Relaxed point defects in MgZnTe2 (I-42d)

Each is one defect in a periodic cell, named by the atoms that it adds and removes. Nearby atoms may have rearranged, and its site needn't be the most stable one. Unless it was free, the lattice is the bulk crystal's, which may come from another functional.

One interstitial H atom (HMg12Te24Zn12, charge +1), loosely relaxed in HSE06:
49
Lattice="3.1579 -9.4738 -6.243 3.1579 9.4738 -6.243 9.4738 -3.1579 6.243" pbc="T T T"
Mg 6.321 -3.141 -9.419
Mg 6.215 3.282 -9.259
Zn 9.568 -0.154 -9.208
Te 4.687 -4.793 -7.862
Te 4.735 1.457 -7.799
Te 7.876 -1.543 -7.745
Zn 6.667 -5.887 -6.62
Mg 9.527 -3.168 -6.206
Zn 6.322 0.008 -6.23
Zn 12.641 -0.004 -6.232
Zn 6.312 6.317 -6.234
H 5.61 -7.312 -5.427
Te 14.069 -4.744 -4.68
Te 4.838 -1.554 -4.677
Te 11.172 -1.561 -4.669
Te 7.809 1.575 -4.696
Te 4.848 4.731 -4.692
Te 7.813 -4.707 -4.621
Te 4.589 -8.175 -4.391
Zn 6.362 3.171 -3.163
Mg 9.503 -6.357 -3.115
Zn 12.613 -3.153 -3.119
Zn 6.286 -3.098 -3.097
Mg 3.128 0.009 -3.148
Mg 9.481 0.01 -3.118
Te 11.049 -10.933 -1.576
Te 11.037 -4.628 -1.57
Te 1.596 -1.691 -1.575
Te 7.896 -1.665 -1.559
Te 4.766 1.678 -1.605
Te 11.065 1.689 -1.568
Te 7.9 4.632 -1.564
Te 7.904 -7.998 -1.54
Te 4.76 -4.61 -1.538
Mg 12.522 6.21 -0.104
Mg 6.327 -6.31 0.013
Mg 12.625 -6.266 0.009
Zn 9.46 -3.161 -0.011
Mg 6.331 0.006 0.015
Mg 12.635 0.005 -0.015
Zn 9.475 3.144 -0.019
Te 10.948 -7.867 1.538
Te 10.954 -1.582 1.525
Te 8.002 -4.726 1.56
Te 4.637 -1.576 1.554
Te 8.013 1.575 1.551
Zn 9.465 -6.308 3.11
Mg 6.317 -3.162 3.114
Zn 9.471 -0.047 3.066

One interstitial H atom (HMg12Te24Zn12, atomic moments summing to 0.6 μB), relaxed in HSE06:
49
Lattice="3.1579 -9.4738 -6.243 3.1579 9.4738 -6.243 9.4738 -3.1579 6.243" pbc="T T T"
Mg 6.341 -3.115 -9.419
Zn 9.508 -0.119 -9.231
Mg 6.214 3.198 -9.249
Te 4.728 -4.761 -7.887
Te 7.901 -1.563 -7.713
Te 4.678 1.459 -7.724
Zn 6.492 -6.108 -6.462
Mg 3.179 -3.139 -6.253
Mg 9.55 -3.186 -6.196
Zn 6.321 -0.012 -6.236
H 5.611 -7.176 -5.54
Te 14.044 -4.76 -4.688
Te 7.837 -4.703 -4.659
Te 4.843 -1.573 -4.672
Te 11.194 -1.564 -4.659
Te 7.85 1.57 -4.741
Te 4.867 4.748 -4.703
Te 4.482 -8.255 -4.296
Zn 6.404 3.16 -3.206
Mg 9.483 -6.33 -3.134
Zn 12.629 -3.161 -3.096
Zn 6.327 -3.137 -3.126
Mg 3.167 0.034 -3.138
Mg 9.486 0.005 -3.123
Te 4.821 1.714 -1.668
Te 11.058 -10.928 -1.564
Te 7.919 -8.008 -1.563
Te 4.75 -4.612 -1.563
Te 11.038 -4.639 -1.554
Te 1.594 -1.661 -1.578
Te 7.898 -1.668 -1.559
Te 11.062 1.695 -1.569
Te 7.924 4.64 -1.593
Zn 9.488 -9.468 0.012
Mg 6.348 -6.302 -0.036
Zn 9.471 -3.152 -0.006
Zn 3.162 -3.141 -0.011
Mg 6.3 0.026 -0.03
Mg 12.6 0.02 0.035
Zn 9.456 3.141 -0.017
Mg 12.543 6.239 -0.039
Te 4.629 -1.554 1.546
Te 7.986 1.569 1.54
Te 10.964 -7.876 1.553
Te 8.005 -4.728 1.554
Te 10.925 -1.572 1.567
Zn 9.482 -6.303 3.113
Mg 6.328 -3.131 3.098
Zn 9.469 0.015 3.112

One interstitial H atom (HMg12Te24Zn12, charge -1), relaxed in HSE06:
49
Lattice="3.1579 -9.4738 -6.243 3.1579 9.4738 -6.243 9.4738 -3.1579 6.243" pbc="T T T"
Mg 6.318 -0.026 -12.33
Mg 6.336 3.043 -9.403
Mg 6.478 -3.344 -9.111
Te 4.555 -4.844 -7.765
Te 7.866 -1.344 -7.781
Te 4.664 1.45 -7.815
H 7.799 -4.399 -7.724
Zn 6.942 -5.568 -6.869
Mg 9.205 -3.355 -6.417
Zn 12.572 -0.09 -6.194
Zn 6.258 0.03 -6.235
Zn 6.297 6.294 -6.225
Te 4.887 -7.811 -4.793
Te 11.069 -1.754 -4.764
Te 7.851 1.515 -4.711
Te 4.879 4.663 -4.677
Te 14.182 -4.887 -4.578
Te 4.799 -1.559 -4.639
Te 7.755 -4.745 -4.487
Zn 6.186 -9.36 -3.171
Zn 12.623 -3.242 -3.187
Mg 9.498 -0.116 -3.154
Mg 3.093 0 -3.07
Zn 6.41 3.065 -3.15
Zn 12.603 3.121 -3.086
Mg 9.431 6.293 -3.097
Mg 9.479 -6.354 -3.046
Zn 6.245 -3.123 -3.04
Te 11.014 1.624 -1.558
Te 4.768 1.663 -1.594
Te 11.023 -11.029 -1.5
Te 7.893 -8.053 -1.544
Te 4.686 -4.67 -1.546
Te 11.041 -4.638 -1.516
Te 1.531 -1.705 -1.519
Te 7.855 -1.664 -1.5
Te 7.921 4.557 -1.543
Mg 6.33 -6.334 -0.026
Zn 9.448 -3.171 0.02
Mg 12.617 -0.015 0.017
Zn 9.506 3.134 0.049
Mg 12.559 -6.322 0.095
Mg 6.252 -0.001 0.068
Te 10.89 -7.96 1.61
Te 7.977 -4.755 1.583
Te 4.569 -1.587 1.614
Te 10.91 -1.581 1.589
Te 7.966 1.564 1.588
Zn 9.381 -0.06 3.154
